Relaxed structures from a DFT study of interstitial H near the interface of amorphous Al2O3 on amorphous InGa3Zn2O8

They can include metastable forms and reference structures, such as a clean host or a free molecule. Learned potentials proposed many of the starting structures, and made any amorphous part.

A periodic cell (Al52Ga30HIn10O158Zn20, charge +1), relaxed in r2SCAN:
271
Lattice="11 0 0 0 11 0 0 0 25.3497" pbc="T T T"
Ga 8.364 3.93 0.243
O 7.877 9.386 0.204
O 0.273 9.912 0.281
In 2.512 3.908 0.448
Zn 7.584 0.338 0.732
Zn 3.588 0.667 0.668
O 5.601 7.2 0.713
Ga 9.584 9.089 0.928
Ga 5.535 5.24 0.962
Ga 3.437 7.354 0.997
O 5.792 3.19 1.207
O 3.679 5.479 1.155
O 8.959 5.483 1.153
In 10.995 6.193 1.245
O 1.513 7.736 1.184
O 8.966 2.832 1.614
O 2.985 2.277 1.664
Zn 10.912 2.862 1.713
O 3.284 10.089 1.708
O 0.351 0.981 1.774
Zn 1.43 9.706 1.909
O 8.976 10.555 2.135
O 6.265 0.346 2.173
O 0.802 4.455 2.307
O 9.867 7.799 2.318
Ga 6.027 2.089 2.619
O 6.002 5.511 2.796
Zn 8.302 6.407 2.768
O 3.926 7.819 2.779
O 7.251 8.001 3.089
Ga 10.276 0.37 3.175
Zn 8.676 3.673 3.288
Ga 5.617 7.287 3.337
Ga 2.816 2.002 3.45
Ga 3.844 9.848 3.435
In 7.277 10.014 3.475
O 0.369 9.825 3.603
O 0.94 6.708 3.85
O 7.267 2.444 3.943
O 4.637 2.536 3.86
Zn 4.771 4.574 3.904
Ga 10.703 8.064 3.961
O 2.853 0.329 4.11
Ga 1.264 4.803 4.069
O 10 1.867 4.276
O 8.713 5.243 4.306
Zn 2.784 7.13 4.318
O 5.408 9.76 4.39
O 1.749 2.94 4.571
O 3.101 5.208 4.67
O 8.667 10.682 4.92
O 2.942 8.903 5.036
Zn 1.599 10.339 5.127
Ga 8.305 1.523 5.214
O 5.157 7.217 5.164
Ga 5.483 2.445 5.559
O 5.897 4.256 5.618
O 10.037 7.997 5.641
O 0.519 4.695 5.817
Zn 10.699 2.906 5.862
Ga 4.61 8.848 5.972
O 6.647 1.137 6.109
In 7.804 4.992 6.213
Zn 4.797 5.852 6.409
O 8.75 2.866 6.502
In 2.439 3.857 6.523
Zn 10.747 6.32 6.594
O 4.04 2.426 6.731
In 9.126 9.575 6.693
O 0.55 10.294 6.69
O 4.533 10.441 6.993
O 7.093 9.161 7.207
O 0.952 2.448 7.436
Ga 6.31 10.807 7.388
O 9.189 5.737 7.492
O 1.337 7.045 7.471
O 6.313 6.001 7.648
Zn 1.526 0.583 7.74
O 3.637 5.082 7.745
O 4.216 8.039 7.786
Ga 0.853 8.738 7.763
O 8.849 0.256 8.078
Ga 4.439 1.917 8.446
In 8.037 2.221 8.482
O 10.116 8.855 8.482
O 6.124 1.168 8.698
Zn 2.886 6.697 8.7
Ga 3.861 9.776 8.673
In 6.186 7.818 8.768
O 3.142 0.736 8.892
Ga 5.448 4.825 8.942
O 2.026 9.529 8.889
O 7.127 3.996 9.104
Ga 0.37 2.727 9.205
Zn 8.775 5.131 9.255
O 9.655 3.225 9.537
O 5.493 9.702 9.625
O 0.239 0.875 9.734
O 4.502 3.291 9.661
O 1.612 3.948 9.819
Ga 9.586 10.923 9.78
Ga 9.508 7.898 9.922
O 4.857 6.298 9.955
O 7.783 7.31 9.985
Zn 1.899 0.03 10.347
O 10.067 6.223 10.387
Zn 6.301 0.24 10.557
O 8.212 1.001 10.568
O 2.124 6.914 10.63
Ga 3.081 3.34 10.816
O 9.793 9.47 10.994
In 0.753 5.386 11.186
O 2.996 9.8 11.302
O 2.45 1.745 11.511
In 9.155 2.597 11.658
Zn 7.845 6.294 11.733
Ga 4.424 6.372 11.748
Ga 2.196 8.293 11.887
O 5.307 1.03 12.041
O 3.523 4.673 12.039
O 0.015 3.508 12.056
O 8.221 4.449 12.16
O 6.076 6.878 12.416
Zn 3.663 0.173 12.492
Ga 1.057 1.539 12.763
Ga 9.853 9.091 12.839
O 10.273 1.067 12.852
O 3.501 7.484 12.973
O 8.506 7.821 12.978
O 0.633 8.331 12.992
O 0.645 5.64 13.299
Ga 6.161 1.864 13.392
O 1.96 0.047 13.478
Ga 6.74 8.236 13.518
O 8.006 2.086 13.612
O 5.991 3.675 13.688
Al 0.149 4.046 13.816
Al 7.834 4.067 13.839
Zn 4.122 4.157 13.757
O 6.572 10.033 13.762
O 1.327 2.751 14.066
Al 0.719 7.066 14.271
O 9.707 10.014 14.435
Ga 9.384 0.908 14.545
O 9.554 3.924 14.6
O 7.531 5.59 14.802
Al 3.765 7.519 14.803
O 4.216 5.717 15.015
O 5.511 1.364 15.115
O 5.794 7.618 15.089
O 3.403 9.317 15.099
Al 2.041 10.489 15.117
O 2.113 6.838 15.27
O 10.358 7.294 15.337
Al 6.468 10.842 15.293
O 3.32 3.445 15.51
Al 5.898 5.796 15.613
Al 8.785 6.526 15.731
Al 1.591 2.549 15.813
O 8.063 0.395 15.892
O 0.856 4.314 15.874
Al 2.553 5.165 15.857
Al 9.987 9.006 15.94
O 2.366 0.96 16.037
O 0.711 9.691 16.033
O 10.636 1.887 16.122
O 8.3 8.242 16.098
Al 4.831 2.71 16.166
Al 9.891 3.624 16.383
O 5.858 4.138 16.486
O 5.772 9.816 16.518
Al 6.625 8.228 16.736
Al 4.106 9.369 16.744
O 9.07 5.215 16.926
O 8.172 2.898 16.953
O 4.12 7.656 17.022
O 6.758 6.385 17.169
Al 7.386 4.447 17.355
Al 8.005 1.236 17.457
O 2.652 5.309 17.606
O 4.398 1.966 17.676
O 2.964 10.214 17.669
O 1.671 2.587 17.759
Al 1.218 9.637 17.758
Al 2.789 1.045 17.901
Al 10.959 1.758 18.08
Al 2.946 6.981 18.143
O 10.287 9.144 18.106
O 10.437 3.503 18.187
O 1.486 7.969 18.215
O 6.602 0.636 18.333
O 9.421 0.817 18.437
Al 1.282 4.335 18.354
O 0.977 0.268 18.549
O 6.938 8.557 18.464
O 0.239 5.747 18.651
Al 7.346 6.854 18.93
Al 9.564 5.078 18.951
Al 10.848 7.464 18.951
O 7.617 4.799 19.079
O 9.096 6.889 19.075
Al 5.221 1.592 19.226
Al 9.527 10.267 19.323
Al 6.455 10.075 19.381
O 4.801 9.367 19.636
O 3.41 0.975 19.695
O 3.549 6.805 19.77
O 6.074 2.923 20.139
O 2.013 4.203 20.064
O 6.056 6.455 20.084
O 0.406 1.99 20.235
O 8.043 10.123 20.221
Al 1.114 0.136 20.407
Al 6.25 4.716 20.529
O 5.76 0.482 20.617
H 10.524 1.99 20.648
Al 4.993 7.842 20.628
O 2.197 9.732 20.553
O 9.879 4.708 20.674
O 0.258 7.562 20.679
O 10.528 10.409 20.742
Al 3.878 10.492 20.673
Al 3.04 5.495 20.808
Al 1.449 3.059 21.284
O 4.471 4.616 21.383
Al 6.672 1.813 21.494
Al 0.103 5.883 21.498
Al 1.823 8.165 21.527
O 6.338 8.613 21.586
O 8.385 2.342 21.948
O 1.861 6.239 21.887
O 3.675 8.198 21.881
Al 7.7 9.589 21.884
O 7.281 4.895 22.038
O 1.128 0.49 22.179
Al 8.974 4.266 22.171
O 2.814 2.474 22.262
O 0.465 3.924 22.404
O 4 10.929 22.478
Al 10.727 10.216 22.567
Al 4.25 3.432 22.684
O 9.852 6.053 22.746
O 9.201 9.078 22.691
O 7.186 0.132 22.821
O 5.736 2.488 22.85
Al 2.582 0.841 23.036
O 0.929 8.891 23.023
O 5.077 6.39 23.413
Al 8.54 1.377 23.465
Al 6.655 5.781 23.454
Al 9.322 7.498 23.544
Al 4.292 7.914 23.484
Al 5.461 10.811 23.526
O 10.058 0.497 23.836
O 9.316 3.786 23.953
O 7.655 7.133 24.036
Al 0.087 3.956 24.091
O 5.466 9.15 24.134
O 4.114 3.508 24.438
O 2.957 8.026 24.627
O 2.139 0.55 24.675
Al 5.765 2.602 24.781
O 6.699 4.598 24.837
Al 1.134 8.417 24.778
O 5.155 0.879 24.887
O 7.59 1.91 24.867
O 0.973 5.169 24.988
O 10.356 7.716 24.969
O 0.548 2.594 25.106
Al 6.655 8.212 25.075
Al 0.448 0.758 25.253

A periodic cell (Al52Ga30HIn10O158Zn20, charge +1), relaxed in r2SCAN:
271
Lattice="11 0 0 0 11 0 0 0 25.3497" pbc="T T T"
O 7.852 9.365 0.201
Ga 8.319 3.896 0.273
O 0.272 9.896 0.269
In 2.487 3.905 0.461
Zn 7.537 0.313 0.666
Zn 3.588 0.674 0.709
O 5.573 7.198 0.663
Ga 9.57 9.084 0.924
Ga 5.519 5.245 0.962
Ga 3.435 7.353 1.005
O 8.937 5.47 1.11
O 5.78 3.203 1.21
O 3.666 5.476 1.155
O 1.51 7.723 1.186
In 10.979 6.186 1.262
O 8.986 2.823 1.625
O 2.981 2.287 1.691
Zn 10.928 2.854 1.723
O 3.281 10.075 1.718
O 0.351 0.971 1.777
Zn 1.423 9.704 1.905
O 8.971 10.547 2.113
O 6.265 0.352 2.16
O 0.798 4.454 2.317
O 9.852 7.784 2.319
Ga 6.029 2.091 2.618
Zn 8.278 6.388 2.748
O 5.998 5.527 2.788
O 3.929 7.808 2.783
O 7.245 7.999 3.067
Ga 10.26 0.36 3.172
Zn 8.709 3.647 3.313
Ga 5.616 7.298 3.366
Ga 3.838 9.844 3.446
Ga 2.819 2.004 3.474
In 7.276 10.014 3.451
O 0.361 9.818 3.599
O 0.934 6.708 3.849
O 7.27 2.443 3.938
O 4.642 2.537 3.866
Zn 4.773 4.576 3.9
Ga 10.69 8.059 3.961
O 2.852 0.327 4.121
Ga 1.267 4.804 4.079
O 9.998 1.873 4.267
O 8.714 5.243 4.291
Zn 2.777 7.13 4.319
O 5.412 9.746 4.383
O 1.746 2.942 4.588
O 3.103 5.211 4.666
O 8.674 10.682 4.896
O 2.943 8.901 5.038
Zn 1.591 10.334 5.13
Ga 8.304 1.519 5.212
O 5.165 7.218 5.183
Ga 5.488 2.449 5.565
O 5.904 4.262 5.609
O 10.028 7.995 5.642
O 0.518 4.702 5.824
Zn 10.703 2.905 5.869
Ga 4.61 8.85 5.982
O 6.649 1.133 6.104
In 7.809 4.999 6.206
Zn 4.799 5.842 6.415
O 8.749 2.871 6.487
In 2.434 3.859 6.542
Zn 10.749 6.326 6.605
O 4.049 2.44 6.737
In 9.125 9.58 6.684
O 0.542 10.295 6.69
O 4.532 10.449 6.99
O 7.093 9.164 7.202
O 0.952 2.453 7.442
Ga 6.311 10.809 7.393
O 9.186 5.741 7.487
O 1.329 7.058 7.49
O 3.63 5.093 7.747
O 6.314 6.002 7.651
Zn 1.504 0.581 7.77
O 4.215 8.051 7.793
Ga 0.847 8.751 7.779
O 8.853 0.265 8.056
Ga 4.445 1.927 8.452
In 8.04 2.224 8.47
O 10.107 8.886 8.496
O 6.129 1.176 8.694
Zn 2.899 6.714 8.698
Ga 3.86 9.793 8.677
In 6.189 7.821 8.771
O 3.15 0.748 8.903
O 2.023 9.554 8.893
Ga 5.464 4.833 8.957
O 7.137 3.998 9.109
Ga 0.372 2.742 9.216
Zn 8.784 5.136 9.258
O 9.648 3.221 9.516
O 5.5 9.71 9.613
O 0.253 0.875 9.707
O 4.513 3.302 9.666
O 1.632 3.963 9.799
Ga 9.602 10.911 9.756
Ga 9.509 7.909 9.934
O 4.872 6.309 9.961
O 7.79 7.301 9.982
O 10.101 6.236 10.348
Zn 1.91 0.06 10.372
O 8.218 0.982 10.549
Zn 6.31 0.237 10.555
O 2.166 6.95 10.635
Ga 3.091 3.358 10.817
O 9.804 9.475 11
In 0.792 5.426 11.149
O 3.009 9.823 11.312
O 2.456 1.775 11.532
In 9.131 2.575 11.641
Zn 7.828 6.301 11.74
Ga 4.417 6.397 11.755
Ga 2.211 8.322 11.912
O 5.331 1.036 12.038
O 10.99 3.528 11.951
O 3.519 4.697 12.035
O 8.233 4.458 12.156
O 6.071 6.892 12.425
Zn 3.689 0.19 12.507
O 10.3 1.089 12.83
Ga 1.08 1.567 12.803
Ga 9.855 9.099 12.849
O 3.501 7.5 12.999
O 8.507 7.826 12.967
O 0.644 8.334 13.001
O 0.635 5.643 13.276
Ga 6.198 1.854 13.395
O 1.98 0.075 13.49
Ga 6.747 8.233 13.546
O 8.04 2.112 13.622
O 5.997 3.666 13.677
Al 0.05 4.053 13.657
Zn 4.132 4.171 13.749
Al 7.829 4.087 13.837
O 6.569 10.031 13.772
O 1.283 2.866 14.066
Al 0.728 7.055 14.272
O 9.716 10.017 14.438
Ga 9.449 0.93 14.58
O 9.564 4.029 14.604
O 7.517 5.607 14.797
Al 3.768 7.522 14.841
O 4.234 5.722 15.021
O 5.536 1.356 15.104
O 5.791 7.632 15.112
O 3.404 9.32 15.131
Al 2.051 10.49 15.124
O 2.112 6.79 15.279
O 10.363 7.275 15.331
Al 6.483 10.83 15.31
O 3.334 3.437 15.481
Al 5.904 5.819 15.634
Al 8.802 6.49 15.724
Al 1.471 2.502 15.822
O 8.075 0.361 15.914
O 10.571 1.886 15.896
Al 2.6 5.124 15.876
Al 9.978 8.985 15.946
O 2.385 0.986 15.998
O 0.717 9.678 16.015
Al 4.859 2.727 16.118
O 8.293 8.21 16.076
O 0.911 4.253 16.167
Al 9.868 3.554 16.392
O 5.869 4.153 16.468
O 5.77 9.816 16.545
Al 6.647 8.239 16.767
Al 4.1 9.389 16.793
O 8.147 2.868 16.943
O 9.044 5.178 16.938
O 4.095 7.672 17.031
O 6.736 6.397 17.203
Al 7.378 4.421 17.364
Al 8.005 1.206 17.471
O 4.474 1.99 17.642
O 2.732 5.292 17.623
O 2.902 10.271 17.649
Al 1.216 9.605 17.73
Al 2.897 1.101 17.847
O 1.624 2.442 17.82
O 10.226 9.031 18.004
Al 2.938 6.967 18.142
O 10.403 3.456 18.213
Al 1.252 4.336 18.194
O 1.488 7.964 18.241
O 6.632 0.586 18.387
O 9.398 0.882 18.51
O 0.207 5.737 18.534
O 6.986 8.559 18.508
Al 0.009 1.802 18.557
O 0.689 0.021 18.691
Al 9.562 5.054 18.934
Al 10.834 7.412 18.939
Al 7.34 6.829 18.956
O 7.585 4.766 19.091
O 9.082 6.848 19.116
Al 5.267 1.55 19.218
Al 9.848 10.304 19.209
O 4.706 9.352 19.546
Al 6.421 9.966 19.513
O 3.49 0.957 19.621
O 3.533 6.803 19.773
O 1.931 4.255 20.021
O 6.037 6.434 20.109
H 8.242 0.33 20.241
O 6.068 2.87 20.187
O 8.162 10.36 20.227
O 0.569 1.861 20.267
Al 1.051 0.125 20.543
Al 6.22 4.672 20.524
Al 4.946 7.83 20.543
O 5.755 0.428 20.637
O 2.192 9.756 20.622
O 9.896 4.706 20.657
O 0.278 7.481 20.669
Al 3.862 10.5 20.654
Al 3.01 5.472 20.783
O 10.506 10.281 20.837
Al 1.398 3.045 21.211
O 6.457 8.78 21.2
O 4.434 4.58 21.363
Al 0.147 5.813 21.537
Al 1.82 8.15 21.531
Al 6.622 1.766 21.587
O 8.341 2.342 21.932
O 1.906 6.25 21.926
O 3.725 8.221 21.86
O 7.275 4.872 22.025
Al 7.704 9.667 21.967
Al 8.957 4.23 22.091
O 2.755 2.454 22.248
O 1.07 0.4 22.325
O 0.505 3.977 22.39
O 3.973 10.95 22.483
Al 4.182 3.417 22.679
Al 10.7 10.185 22.652
O 7.093 0.148 22.803
O 9.856 5.972 22.796
O 9.159 9.066 22.758
O 5.678 2.495 22.888
O 0.888 8.81 23.041
Al 2.552 0.842 23.065
Al 6.644 5.748 23.435
O 5.078 6.374 23.358
Al 4.269 7.878 23.472
Al 5.423 10.819 23.526
Al 8.736 1.722 23.569
Al 9.325 7.449 23.552
O 10.034 0.543 23.925
O 9.321 3.59 23.908
O 7.636 7.117 23.988
O 5.508 9.111 24.012
Al 0.1 3.966 24.069
O 4.068 3.5 24.444
O 2.961 8.025 24.631
O 2.158 0.566 24.723
Al 5.723 2.599 24.787
O 6.691 4.597 24.832
Al 1.125 8.384 24.789
O 5.161 0.855 24.922
O 7.56 1.958 24.888
O 0.944 5.183 24.994
O 10.33 7.698 24.989
Al 6.648 8.194 25.039
O 0.569 2.612 25.107
Al 0.455 0.759 25.265

A periodic cell (Al52Ga30HIn10O158Zn20, charge +1), relaxed in r2SCAN:
271
Lattice="11 0 0 0 11 0 0 0 25.3497" pbc="T T T"
Ga 8.382 3.966 0.198
O 7.872 9.361 0.21
O 0.286 9.888 0.3
In 2.513 3.89 0.435
Zn 3.58 0.671 0.696
O 5.612 7.144 0.73
Zn 7.57 0.329 0.771
Ga 5.532 5.201 0.988
Ga 3.423 7.317 1.011
Ga 9.581 9.083 0.957
O 8.94 5.502 1.145
O 5.765 3.168 1.202
O 3.674 5.446 1.166
O 1.504 7.707 1.204
In 10.985 6.177 1.281
O 8.951 2.848 1.56
O 2.958 2.281 1.678
Zn 10.901 2.851 1.691
O 3.285 10.08 1.72
O 0.332 0.975 1.769
Zn 1.436 9.683 1.923
O 8.965 10.55 2.141
O 6.25 0.336 2.195
O 0.761 4.438 2.334
O 9.857 7.794 2.345
Ga 6.013 2.084 2.628
O 5.994 5.485 2.818
Zn 8.296 6.41 2.781
O 3.919 7.8 2.779
O 7.232 7.997 3.085
Ga 10.272 0.364 3.183
Zn 8.676 3.672 3.254
Ga 5.606 7.267 3.341
Ga 3.837 9.844 3.447
Ga 2.799 2.004 3.465
In 7.266 10.004 3.501
O 0.366 9.822 3.609
O 7.276 2.45 3.917
O 4.627 2.529 3.87
Zn 4.753 4.565 3.925
O 0.932 6.701 3.858
Ga 10.703 8.062 3.98
O 2.846 0.328 4.115
Ga 1.246 4.794 4.087
O 9.993 1.877 4.26
O 8.713 5.231 4.296
Zn 2.778 7.12 4.328
O 5.398 9.753 4.406
O 1.735 2.934 4.592
O 3.085 5.199 4.68
O 8.674 10.689 4.914
O 2.933 8.901 5.033
Zn 1.596 10.345 5.14
Ga 8.296 1.532 5.199
O 5.139 7.21 5.165
Ga 5.459 2.438 5.576
O 5.893 4.243 5.627
O 10.024 7.996 5.652
O 0.507 4.694 5.834
Zn 10.696 2.896 5.866
Ga 4.595 8.843 5.983
O 6.635 1.127 6.083
In 7.805 4.983 6.207
Zn 4.797 5.845 6.414
O 8.741 2.864 6.49
In 2.422 3.859 6.549
Zn 10.743 6.324 6.612
O 4.024 2.426 6.745
In 9.127 9.586 6.697
O 0.543 10.295 6.695
O 4.516 10.446 6.994
O 7.089 9.17 7.199
O 0.944 2.447 7.444
Ga 6.295 10.81 7.378
O 9.18 5.732 7.488
O 1.338 7.054 7.472
O 6.312 6.007 7.645
O 3.634 5.087 7.749
Zn 1.503 0.578 7.779
O 4.21 8.048 7.79
Ga 0.852 8.743 7.776
O 8.861 0.264 8.071
Ga 4.438 1.923 8.46
In 8.035 2.22 8.473
O 10.113 8.864 8.485
O 6.124 1.171 8.685
Zn 2.895 6.708 8.697
Ga 3.854 9.791 8.684
In 6.185 7.824 8.767
O 3.146 0.745 8.915
Ga 5.455 4.833 8.946
O 2.018 9.552 8.897
O 7.128 3.997 9.096
Ga 0.367 2.742 9.217
Zn 8.774 5.132 9.256
O 9.644 3.221 9.519
O 5.491 9.707 9.62
O 0.25 0.881 9.722
O 4.511 3.3 9.668
O 1.628 3.965 9.792
Ga 9.596 10.926 9.773
Ga 9.505 7.91 9.926
O 4.864 6.306 9.955
O 7.784 7.316 9.979
Zn 1.906 0.063 10.383
O 10.075 6.234 10.361
Zn 6.301 0.236 10.558
O 8.207 0.991 10.556
O 2.131 6.955 10.61
Ga 3.087 3.361 10.815
O 9.804 9.479 10.991
In 0.778 5.426 11.143
O 3.006 9.826 11.318
O 2.454 1.781 11.534
In 9.133 2.583 11.644
Zn 7.853 6.305 11.732
Ga 4.442 6.381 11.754
Ga 2.211 8.313 11.893
O 5.323 1.036 12.041
O 10.997 3.532 11.958
O 3.519 4.696 12.033
O 8.232 4.459 12.147
O 6.09 6.897 12.408
Zn 3.681 0.188 12.521
O 10.298 1.106 12.832
Ga 1.079 1.584 12.806
Ga 9.863 9.109 12.838
O 3.508 7.487 12.97
O 8.52 7.831 12.963
O 0.65 8.346 12.994
O 0.627 5.656 13.266
Ga 6.186 1.873 13.39
O 1.972 0.093 13.498
Ga 6.757 8.244 13.523
O 8.031 2.123 13.622
O 5.988 3.686 13.659
Al 0.057 4.066 13.666
Al 7.83 4.089 13.829
Zn 4.11 4.154 13.752
O 6.588 10.04 13.762
O 1.286 2.875 14.075
Al 0.725 7.066 14.262
O 9.722 10.036 14.421
Ga 9.457 0.955 14.582
O 9.562 4.037 14.595
O 7.518 5.606 14.787
Al 3.764 7.513 14.806
O 4.228 5.717 15.009
O 5.532 1.365 15.102
O 5.794 7.623 15.08
O 3.386 9.318 15.079
Al 2.023 10.494 15.129
O 2.114 6.802 15.258
O 10.362 7.295 15.323
Al 6.502 10.851 15.295
O 3.314 3.442 15.49
Al 5.9 5.795 15.612
Al 8.802 6.502 15.713
Al 1.479 2.529 15.84
O 8.094 0.373 15.912
O 10.567 1.91 15.913
Al 2.587 5.144 15.877
Al 9.976 9.01 15.921
O 2.319 0.975 16.035
O 0.699 9.685 16.035
Al 4.825 2.709 16.14
O 0.888 4.295 16.141
O 8.299 8.224 16.076
Al 9.884 3.589 16.39
O 5.862 4.131 16.47
O 5.776 9.823 16.507
Al 6.62 8.222 16.714
Al 4.105 9.388 16.715
O 8.165 2.884 16.938
O 9.054 5.201 16.928
O 4.128 7.676 17.001
O 6.745 6.377 17.171
Al 7.386 4.431 17.35
Al 8.055 1.226 17.467
O 4.389 1.958 17.637
O 2.729 5.331 17.621
O 2.958 10.221 17.642
O 1.63 2.545 17.816
Al 1.205 9.647 17.764
Al 2.762 1.044 17.906
Al 2.968 7.007 18.142
O 10.273 9.132 18.113
O 10.382 3.481 18.228
Al 1.263 4.37 18.207
O 1.499 7.979 18.206
O 6.622 0.631 18.327
O 6.944 8.553 18.44
O 9.428 0.84 18.525
Al 0.012 1.824 18.544
O 0.971 0.223 18.604
O 0.21 5.761 18.565
Al 9.565 5.082 18.944
Al 7.341 6.852 18.912
Al 10.853 7.462 18.929
O 7.617 4.767 19.082
O 9.085 6.887 19.096
Al 5.21 1.561 19.172
Al 6.457 10.062 19.334
Al 9.53 10.244 19.346
O 4.821 9.343 19.647
O 3.483 0.956 19.658
O 3.56 6.831 19.778
O 1.94 4.287 20.036
O 6.074 2.884 20.126
O 6.052 6.427 20.058
O 8.02 10.084 20.232
O 0.493 1.917 20.293
Al 1.066 0.166 20.483
Al 6.259 4.694 20.498
O 5.748 0.427 20.602
O 0.336 7.532 20.642
Al 4.994 7.819 20.629
O 2.2 9.77 20.594
O 9.896 4.771 20.69
Al 3.885 10.487 20.67
Al 3.05 5.49 20.776
O 10.507 10.347 20.782
H 9.057 1.865 21.229
Al 1.388 3.078 21.221
O 4.475 4.582 21.349
Al 6.545 1.75 21.459
Al 0.237 5.886 21.485
Al 1.858 8.18 21.525
O 6.342 8.487 21.635
O 8.35 1.999 21.881
O 1.955 6.279 21.918
O 3.699 8.235 21.893
Al 7.661 9.514 21.876
O 7.291 4.908 22.04
O 2.765 2.463 22.233
Al 9.047 4.703 22.232
O 1.087 0.403 22.283
O 0.537 4.056 22.398
O 3.996 10.947 22.495
Al 10.728 10.158 22.589
Al 4.214 3.405 22.655
O 9.92 6.208 22.7
O 9.166 9.081 22.713
O 5.748 2.492 22.837
O 7.106 10.993 22.886
Al 2.557 0.843 23.048
O 0.905 8.818 23.041
O 5.016 6.326 23.43
Al 8.448 1.105 23.518
Al 6.602 5.76 23.466
Al 4.264 7.865 23.492
Al 9.304 7.551 23.594
Al 5.401 10.739 23.585
O 10.018 0.404 23.883
O 9.31 3.924 23.875
O 7.642 7.091 24.045
Al 0.096 3.945 24.066
O 5.424 9.087 24.185
O 4.096 3.465 24.416
O 2.941 7.985 24.645
O 2.148 0.568 24.705
O 7.588 1.873 24.834
Al 5.757 2.587 24.775
O 6.683 4.558 24.828
Al 1.126 8.382 24.795
O 5.154 0.862 24.91
O 0.955 5.14 25.018
O 10.335 7.709 25.012
O 0.483 2.56 25.064
Al 6.648 8.177 25.103
Al 0.441 0.73 25.256
